Relaxed structures from a DFT study of interstitial Cl at the Cd core of the 30° Shockley partial in CdTe (F-43m)

They can include metastable forms and reference structures, such as a clean host or a free molecule. Learned potentials proposed many of the starting structures, and made any amorphous part.

The defect in the dipole's cell (Cd288ClTe288, charge +1), relaxed in r2SCAN:
577
Lattice="24.8616 -22.7179 1.0841 23.4425 22.7179 -1.3517 0 0 18.5481" pbc="T T T"
Cd 17.092 11.801 -0.552
Cd 33.172 11.815 -0.649
Te 27.871 7.072 -0.472
Cd 22.482 8 -0.465
Cd 30.534 8.03 -0.536
Te 22.475 10.844 -0.487
Te 30.507 10.861 -0.544
Cd 25.153 11.794 -0.485
Te 17.123 14.655 -0.526
Cd 19.817 15.579 -0.451
Cd 27.85 15.594 -0.483
Te 25.176 14.635 -0.442
Te 27.909 18.434 -0.381
Te 19.891 18.425 -0.346
Cd 22.583 19.383 -0.33
Cd 31.087 -3.343 0.087
Te 36.639 -4.145 0.21
Cd 36.606 -7.019 0.324
Cd 14.977 -3.35 0.332
Te 17.757 -8.057 0.354
Cd 12.401 -7.17 0.63
Cd 39.356 -3.27 0.634
Te 12.363 -4.357 0.742
Te 9.722 -8.079 0.764
Cd 7.141 -3.323 0.899
Te 47.651 -0.493 0.911
Te 39.594 -0.431 0.922
Cd 44.987 0.464 0.973
Te 7.293 -0.479 1.073
Cd 4.642 0.507 1.12
Te 4.902 3.335 1.348
Cd 7.6 4.281 1.373
Cd 39.912 4.297 1.365
Te 7.666 7.123 1.448
Te 39.915 7.118 1.43
Cd 10.372 8.027 1.543
Cd 37.047 0.608 1.612
Te 13.128 3.205 1.636
Te 37.223 3.401 1.615
Cd 34.538 8.078 1.638
Cd 13.072 11.838 1.625
Te 15.764 7.076 1.715
Te 34.527 10.898 1.659
Te 34.496 -0.503 1.806
Cd 15.774 4.23 1.775
Te 31.889 7.087 1.775
Cd 18.451 8.008 1.803
Cd 26.518 8.013 1.846
Te 18.448 10.856 1.767
Te 26.496 10.851 1.831
Cd 21.131 11.796 1.828
Cd 29.167 11.808 1.78
Te 29.175 14.643 1.83
Te 21.232 3.291 1.903
Te 29.288 3.278 1.929
Cd 23.912 4.228 1.936
Cd 31.932 4.255 1.859
Te 23.843 7.067 1.858
Te 21.163 14.64 1.865
Cd 23.845 15.591 1.879
Cd 26.598 19.405 1.947
Te 23.918 18.433 1.98
Te 18.744 -0.498 2.091
Te 26.814 -0.499 2.141
Cd 13.645 0.388 2.132
Cd 29.482 0.447 2.118
Cd 21.415 0.459 2.09
Cd 27.029 -3.331 2.339
Te 24.353 -4.266 2.352
Te 32.493 -4.255 2.412
Cd 18.987 -3.321 2.404
Te 21.736 -19.42 2.55
Cd 24.413 -18.448 2.475
Te 24.481 -15.611 2.549
Cd 27.163 -14.658 2.517
Te 27.179 -11.817 2.525
Cd 29.863 -10.877 2.537
Te 21.77 -8.044 2.536
Te 29.846 -8.032 2.477
Cd 24.445 -7.102 2.47
Cd 32.533 -7.102 2.535
Cd 35.187 -3.24 2.481
Cd 19.15 -14.654 2.649
Te 35.251 -11.836 2.607
Cd 21.811 -10.879 2.576
Te 16.351 -4.308 2.613
Te 19.136 -11.826 2.684
Te 37.946 -8.018 2.65
Cd 16.413 -7.133 2.681
Cd 13.77 -10.914 2.869
Te 13.756 -8.093 2.926
Cd 40.634 -7.089 2.868
Te 40.689 -4.232 2.962
Cd 8.404 -7.12 3.094
Cd 11.094 -3.301 3.079
Cd 43.409 -3.337 3.058
Te 8.434 -4.289 3.204
Te 11.166 -0.481 3.267
Te 43.616 -0.497 3.264
Cd 40.92 0.413 3.359
Cd 8.564 0.57 3.388
Te 3.368 -0.472 3.463
Cd 0.698 0.476 3.503
Te 41.182 3.26 3.653
Te 8.96 3.367 3.695
Cl 37.287 -0.748 3.805
Cd 38.589 8.061 3.765
Cd 11.71 4.248 3.863
Te 11.704 7.092 3.887
Te 35.904 7.156 3.939
Cd 35.888 4.345 3.951
Cd 14.401 8.01 4.026
Te 14.41 10.868 3.959
Cd 33.177 11.825 3.986
Te 17.21 3.309 4.109
Te 19.814 7.088 4.134
Cd 30.536 8.03 4.093
Te 22.479 10.859 4.148
Te 30.511 10.862 4.091
Cd 17.097 11.8 4.08
Te 17.128 14.652 4.092
Te 33.296 3.268 4.151
Cd 27.938 4.234 4.241
Cd 19.887 4.253 4.213
Te 27.871 7.07 4.162
Cd 22.498 8.019 4.173
Cd 25.157 11.806 4.15
Te 25.179 14.646 4.193
Cd 19.819 15.583 4.183
Cd 27.853 15.606 4.154
Cd 33.534 0.423 4.33
Te 25.271 3.287 4.265
Te 19.89 18.428 4.287
Te 27.916 18.446 4.257
Cd 22.581 19.385 4.303
Te 22.774 -0.487 4.43
Te 30.85 -0.502 4.443
Cd 25.444 0.454 4.434
Cd 17.551 0.508 4.458
Te 14.935 -0.509 4.552
Te 20.332 -4.265 4.729
Te 28.398 -4.264 4.668
Cd 22.997 -3.316 4.66
Cd 31.081 -3.334 4.698
Te 25.744 -19.404 4.785
Cd 28.429 -18.442 4.76
Te 28.505 -15.601 4.831
Cd 25.828 -10.879 4.841
Te 25.799 -8.04 4.79
Cd 28.48 -7.104 4.787
Te 36.622 -4.21 4.828
Cd 20.405 -18.465 4.873
Cd 23.142 -14.665 4.87
Cd 31.196 -14.661 4.86
Te 23.15 -11.827 4.89
Te 31.218 -11.814 4.858
Cd 33.914 -10.894 4.93
Te 33.913 -8.036 4.859
Cd 20.421 -7.1 4.852
Cd 15.027 -3.312 4.928
Te 20.467 -15.629 4.954
Cd 17.795 -10.886 5.011
Te 17.758 -8.058 4.998
Cd 36.594 -7.06 4.96
Te 15.124 -11.834 5.173
Cd 12.415 -7.152 5.251
Te 12.412 -4.331 5.342
Cd 39.315 -3.264 5.278
Te 9.734 -8.067 5.399
Cd 7.146 -3.302 5.534
Te 47.64 -0.491 5.532
Cd 44.971 0.463 5.589
Cd 12.47 0.391 5.681
Te 7.384 -0.465 5.756
Cd 4.712 0.494 5.797
Te 39.979 -0.514 5.9
Cd 37.413 0.575 6.048
Te 4.915 3.33 5.991
Cd 7.615 4.273 6.025
Cd 39.936 4.305 5.977
Te 7.673 7.115 6.103
Te 39.934 7.124 6.068
Te 13.02 3.2 6.169
Te 37.271 3.373 6.229
Cd 10.384 7.999 6.234
Te 15.732 7.006 6.35
Cd 34.54 8.078 6.258
Te 34.531 10.897 6.291
Cd 13.067 11.826 6.27
Cd 15.73 4.13 6.38
Cd 31.946 4.247 6.449
Te 31.893 7.08 6.401
Cd 18.41 7.978 6.44
Te 18.433 10.832 6.403
Cd 29.17 11.814 6.411
Te 21.244 3.297 6.547
Te 23.848 7.076 6.494
Cd 26.523 8.021 6.477
Te 26.498 10.858 6.465
Cd 21.116 11.78 6.464
Te 21.155 14.627 6.499
Te 29.18 14.649 6.463
Cd 23.836 15.583 6.515
Te 29.294 3.284 6.562
Cd 23.919 4.239 6.574
Te 23.91 18.426 6.613
Cd 26.587 19.397 6.582
Te 34.883 -0.463 6.747
Cd 29.479 0.453 6.732
Te 18.819 -0.502 6.793
Te 26.814 -0.494 6.76
Cd 21.475 0.47 6.764
Te 24.357 -4.26 6.982
Te 32.485 -4.248 7.036
Cd 18.983 -3.339 7.05
Cd 27.034 -3.325 6.975
Cd 24.406 -18.449 7.103
Cd 27.16 -14.654 7.146
Te 29.85 -8.026 7.111
Cd 24.447 -7.097 7.104
Cd 35.172 -3.297 7.072
Te 21.729 -19.42 7.182
Te 24.48 -15.611 7.18
Te 27.18 -11.813 7.159
Cd 21.817 -10.871 7.211
Cd 29.863 -10.871 7.167
Te 21.772 -8.037 7.17
Cd 32.539 -7.098 7.158
Cd 19.167 -14.649 7.283
Te 35.251 -11.856 7.262
Te 19.144 -11.822 7.32
Te 37.953 -8.034 7.288
Cd 16.41 -7.11 7.316
Te 16.336 -4.287 7.258
Cd 13.77 -10.899 7.496
Cd 40.656 -7.143 7.507
Te 13.751 -8.077 7.56
Te 40.716 -4.296 7.582
Cd 8.409 -7.112 7.727
Cd 43.416 -3.363 7.707
Cd 11.127 -3.349 7.68
Te 8.448 -4.279 7.836
Te 43.805 -0.536 7.988
Te 11.403 -0.567 8.056
Te 3.327 -0.478 8.073
Cd 0.664 0.486 8.123
Cd 8.72 0.497 8.108
Cd 41.242 0.565 8.179
Te 8.979 3.314 8.346
Te 41.229 3.373 8.323
Cd 38.585 8.072 8.384
Cd 11.741 4.095 8.534
Cd 35.893 4.334 8.53
Te 11.722 6.984 8.546
Te 35.907 7.148 8.559
Te 14.407 10.848 8.597
Cd 33.172 11.815 8.616
Te 17.145 3.275 8.747
Cd 14.39 7.989 8.655
Cd 30.536 8.028 8.715
Te 30.507 10.86 8.722
Cd 17.096 11.778 8.721
Te 17.137 14.629 8.743
Te 33.285 3.312 8.788
Cd 19.838 4.214 8.838
Te 19.794 7.059 8.763
Te 27.87 7.077 8.797
Cd 22.477 8.003 8.803
Te 22.471 10.845 8.783
Cd 25.149 11.797 8.783
Te 25.173 14.638 8.827
Cd 19.828 15.562 8.827
Cd 27.848 15.598 8.787
Te 25.278 3.293 8.899
Cd 27.942 4.244 8.868
Te 19.91 18.408 8.932
Te 27.908 18.437 8.888
Cd 22.598 19.374 8.949
Te 14.672 -0.606 9.028
Cd 17.35 0.455 9.02
Cd 33.461 0.492 9.004
Te 22.817 -0.49 9.086
Te 30.832 -0.505 9.073
Cd 25.48 0.464 9.072
Te 28.407 -4.256 9.306
Cd 23.009 -3.322 9.297
Cd 31.095 -3.338 9.338
Te 25.737 -19.398 9.416
Cd 28.423 -18.435 9.387
Te 25.805 -8.029 9.427
Cd 28.487 -7.098 9.423
Te 20.344 -4.267 9.37
Te 36.63 -4.17 9.443
Cd 20.47 -18.423 9.523
Te 28.499 -15.594 9.464
Cd 23.171 -14.645 9.509
Cd 31.183 -14.64 9.491
Te 23.162 -11.81 9.527
Te 31.219 -11.796 9.491
Cd 25.841 -10.868 9.479
Te 33.92 -8.006 9.492
Cd 20.425 -7.101 9.492
Te 20.493 -15.594 9.598
Cd 17.797 -10.883 9.642
Cd 33.911 -10.861 9.558
Te 17.76 -8.055 9.626
Cd 36.607 -7.044 9.578
Cd 14.975 -3.352 9.603
Te 15.122 -11.825 9.801
Cd 12.4 -7.171 9.897
Cd 39.354 -3.387 9.895
Te 9.72 -8.079 10.034
Te 12.361 -4.358 10.013
Cd 7.14 -3.321 10.172
Te 47.729 -0.506 10.215
Te 7.295 -0.478 10.347
Te 39.65 -0.518 10.309
Cd 45.093 0.474 10.314
Cd 4.644 0.509 10.39
Te 4.901 3.337 10.619
Cd 7.6 4.282 10.645
Cd 39.965 4.379 10.653
Te 7.667 7.125 10.721
Te 39.93 7.183 10.708
Cd 37.257 0.751 10.812
Cd 10.372 8.028 10.818
Te 13.127 3.204 10.91
Te 37.261 3.507 10.89
Cd 34.544 8.077 10.881
Te 34.53 10.897 10.923
Cd 13.072 11.834 10.901
Te 15.764 7.074 10.993
Te 31.888 7.105 11.036
Te 18.449 10.849 11.048
Cd 29.164 11.814 11.042
Cd 15.773 4.228 11.05
Cd 31.926 4.281 11.087
Te 23.837 7.073 11.127
Cd 18.452 8.002 11.081
Cd 26.51 8.022 11.108
Te 26.493 10.859 11.1
Cd 21.134 11.785 11.105
Te 21.17 14.629 11.144
Te 29.174 14.648 11.099
Te 21.224 3.295 11.171
Te 29.286 3.294 11.195
Cd 23.901 4.236 11.198
Cd 23.852 15.583 11.157
Cd 26.608 19.402 11.225
Te 34.856 -0.498 11.35
Cd 21.401 0.463 11.348
Te 23.931 18.424 11.259
Te 18.734 -0.498 11.359
Te 26.818 -0.492 11.404
Cd 13.644 0.388 11.404
Cd 29.476 0.465 11.368
Te 24.362 -4.256 11.626
Cd 27.039 -3.323 11.613
Cd 24.453 -7.093 11.744
Te 32.494 -4.243 11.681
Cd 35.196 -3.352 11.732
Cd 18.985 -3.32 11.675
Te 21.763 -19.409 11.835
Cd 24.439 -18.438 11.754
Te 24.493 -15.602 11.824
Cd 27.174 -14.65 11.792
Te 27.187 -11.808 11.798
Cd 21.824 -10.864 11.849
Cd 29.871 -10.867 11.81
Te 21.778 -8.031 11.809
Te 29.855 -8.021 11.75
Cd 32.544 -7.099 11.804
Cd 19.177 -14.625 11.922
Te 35.25 -11.833 11.882
Te 37.95 -8.019 11.918
Te 16.349 -4.306 11.884
Te 19.146 -11.801 11.958
Cd 16.413 -7.131 11.951
Cd 13.771 -10.908 12.132
Cd 40.654 -7.138 12.14
Te 13.755 -8.088 12.195
Te 40.72 -4.279 12.228
Cd 43.434 -3.357 12.33
Cd 8.405 -7.119 12.365
Cd 11.094 -3.301 12.352
Te 8.433 -4.288 12.477
Te 11.167 -0.481 12.542
Te 43.643 -0.51 12.56
Cd 41.014 0.507 12.623
Te 3.403 -0.478 12.748
Cd 8.565 0.572 12.662
Cd 0.746 0.483 12.808
Te 41.21 3.319 12.944
Te 8.96 3.369 12.969
Cd 38.585 8.097 13.04
Cd 11.711 4.25 13.138
Cd 35.855 4.391 13.22
Te 11.705 7.094 13.162
Te 35.898 7.193 13.207
Te 14.409 10.873 13.238
Cd 14.401 8.013 13.303
Cd 30.523 8.055 13.347
Cd 33.181 11.825 13.252
Te 17.21 3.308 13.384
Te 33.266 3.327 13.417
Te 19.815 7.087 13.413
Te 27.863 7.085 13.428
Te 22.482 10.856 13.428
Te 30.509 10.882 13.357
Cd 17.1 11.792 13.362
Cd 25.16 11.802 13.427
Te 17.133 14.645 13.381
Cd 27.858 15.602 13.43
Te 25.256 3.296 13.528
Cd 19.887 4.252 13.49
Cd 27.917 4.253 13.495
Cd 22.5 8.016 13.45
Te 25.183 14.642 13.473
Cd 19.827 15.57 13.461
Te 27.922 18.442 13.536
Cd 33.456 0.514 13.628
Te 19.905 18.417 13.563
Cd 22.596 19.377 13.58
Te 22.746 -0.489 13.691
Te 30.83 -0.499 13.696
Cd 17.551 0.508 13.733
Cd 25.405 0.463 13.672
Te 14.935 -0.509 13.824
Te 28.411 -4.254 13.944
Cd 22.996 -3.315 13.932
Cd 28.444 -18.435 14.038
Te 20.33 -4.262 14.002
Cd 31.096 -3.331 13.984
Te 25.761 -19.398 14.067
Te 28.513 -15.595 14.108
Cd 23.158 -14.652 14.145
Cd 31.204 -14.652 14.135
Te 31.224 -11.805 14.132
Cd 25.838 -10.871 14.115
Te 25.807 -8.031 14.064
Te 33.92 -8.019 14.135
Cd 20.422 -7.095 14.125
Cd 28.488 -7.096 14.063
Te 36.625 -4.178 14.104
Cd 20.451 -18.437 14.156
Te 20.48 -15.606 14.232
Te 23.159 -11.816 14.164
Cd 33.919 -10.881 14.205
Cd 36.605 -7.056 14.222
Cd 15.026 -3.312 14.201
Cd 17.798 -10.874 14.285
Te 17.758 -8.048 14.272
Te 15.121 -11.805 14.448
Cd 12.416 -7.151 14.524
Cd 39.344 -3.372 14.544
Te 12.412 -4.33 14.615
Te 9.736 -8.066 14.669
Cd 7.151 -3.304 14.811
Te 47.653 -0.497 14.812
Te 39.61 -0.505 14.909
Cd 44.998 0.471 14.877
Te 7.398 -0.467 15.036
Cd 12.472 0.392 14.956
Cd 4.73 0.496 15.087
Te 4.922 3.332 15.27
Cd 7.622 4.277 15.301
Cd 39.957 4.361 15.273
Te 39.928 7.168 15.344
Te 13.022 3.201 15.444
Te 7.677 7.12 15.378
Cd 37.219 0.753 15.485
Te 37.248 3.509 15.534
Cd 10.387 8.007 15.508
Cd 34.534 8.092 15.54
Cd 13.066 11.847 15.545
Te 15.735 7.007 15.625
Te 34.529 10.911 15.567
Cd 15.733 4.13 15.657
Cd 31.891 4.314 15.708
Te 31.874 7.131 15.665
Cd 18.413 7.979 15.72
Te 18.435 10.834 15.687
Te 26.502 10.857 15.743
Cd 21.12 11.777 15.744
Cd 29.174 11.813 15.69
Te 29.184 14.648 15.74
Te 21.245 3.296 15.823
Te 29.261 3.301 15.817
Te 23.852 7.074 15.772
Cd 26.526 8.02 15.757
Te 21.157 14.625 15.781
Cd 23.838 15.579 15.794
Cd 29.372 0.47 15.934
Cd 23.92 4.237 15.853
Te 23.913 18.422 15.895
Cd 26.591 19.393 15.861
Te 26.737 -0.506 16.004
Te 34.813 -0.501 15.955
Cd 21.475 0.469 16.041
Te 18.818 -0.502 16.069
Te 24.352 -4.264 16.255
Te 32.488 -4.24 16.324
Cd 18.983 -3.338 16.324
Cd 27.03 -3.33 16.25
Cd 24.424 -18.442 16.385
Cd 27.165 -14.65 16.423
Te 27.183 -11.809 16.434
Cd 29.867 -10.868 16.443
Te 21.771 -8.035 16.443
Te 29.853 -8.022 16.388
Cd 24.446 -7.1 16.378
Cd 32.541 -7.096 16.442
Cd 35.189 -3.349 16.401
Te 21.747 -19.416 16.464
Te 24.484 -15.605 16.458
Te 35.254 -11.847 16.536
Cd 21.82 -10.867 16.486
Te 16.335 -4.284 16.533
Cd 19.172 -14.633 16.561
Te 19.144 -11.809 16.594
Te 37.944 -8.008 16.567
Cd 16.41 -7.106 16.593
Cd 13.769 -10.889 16.78
Te 13.75 -8.069 16.838
Cd 40.648 -7.122 16.78
Te 40.709 -4.266 16.871
Cd 8.414 -7.115 17.001
Cd 11.131 -3.351 16.956
Cd 43.422 -3.355 16.964
Te 8.452 -4.282 17.112
Te 43.656 -0.512 17.179
Cd 41.035 0.505 17.221
Te 11.409 -0.568 17.331
Te 3.326 -0.481 17.351
Cd 0.666 0.484 17.409
Cd 8.728 0.498 17.389
Te 8.982 3.316 17.623
Te 41.205 3.321 17.566
Cd 38.577 8.073 17.682
Cd 11.744 4.099 17.809
Te 11.725 6.988 17.819
Te 35.889 7.172 17.848
Cd 35.857 4.363 17.89
Cd 14.391 7.997 17.927
Te 14.407 10.857 17.867
Te 17.149 3.274 18.023
Te 33.227 3.372 18.025
Te 19.799 7.057 18.04
Cd 33.215 0.567 18.082
Cd 19.843 4.212 18.118
Te 25.278 3.288 18.178
Cd 27.942 4.238 18.156
Te 14.677 -0.604 18.305
Te 30.659 -0.533 18.269
Cd 17.357 0.454 18.301
Te 22.812 -0.494 18.364
Cd 25.476 0.459 18.358
Te 20.341 -4.27 18.644
Te 28.396 -4.269 18.579
Cd 23.006 -3.326 18.571
Te 25.742 -19.4 18.698
Cd 28.427 -18.434 18.666
Te 28.5 -15.594 18.74
Te 25.796 -8.039 18.701
Cd 28.477 -7.109 18.701
Cd 20.439 -18.44 18.789
Cd 23.156 -14.656 18.784
Cd 31.184 -14.639 18.766
Te 23.154 -11.82 18.802
Te 31.221 -11.795 18.767
Cd 25.833 -10.878 18.754
Cd 33.913 -10.856 18.834
Te 33.923 -8.001 18.772
Cd 20.423 -7.103 18.767
Te 20.477 -15.609 18.87
Cd 17.794 -10.884 18.922
Te 15.119 -11.824 19.082
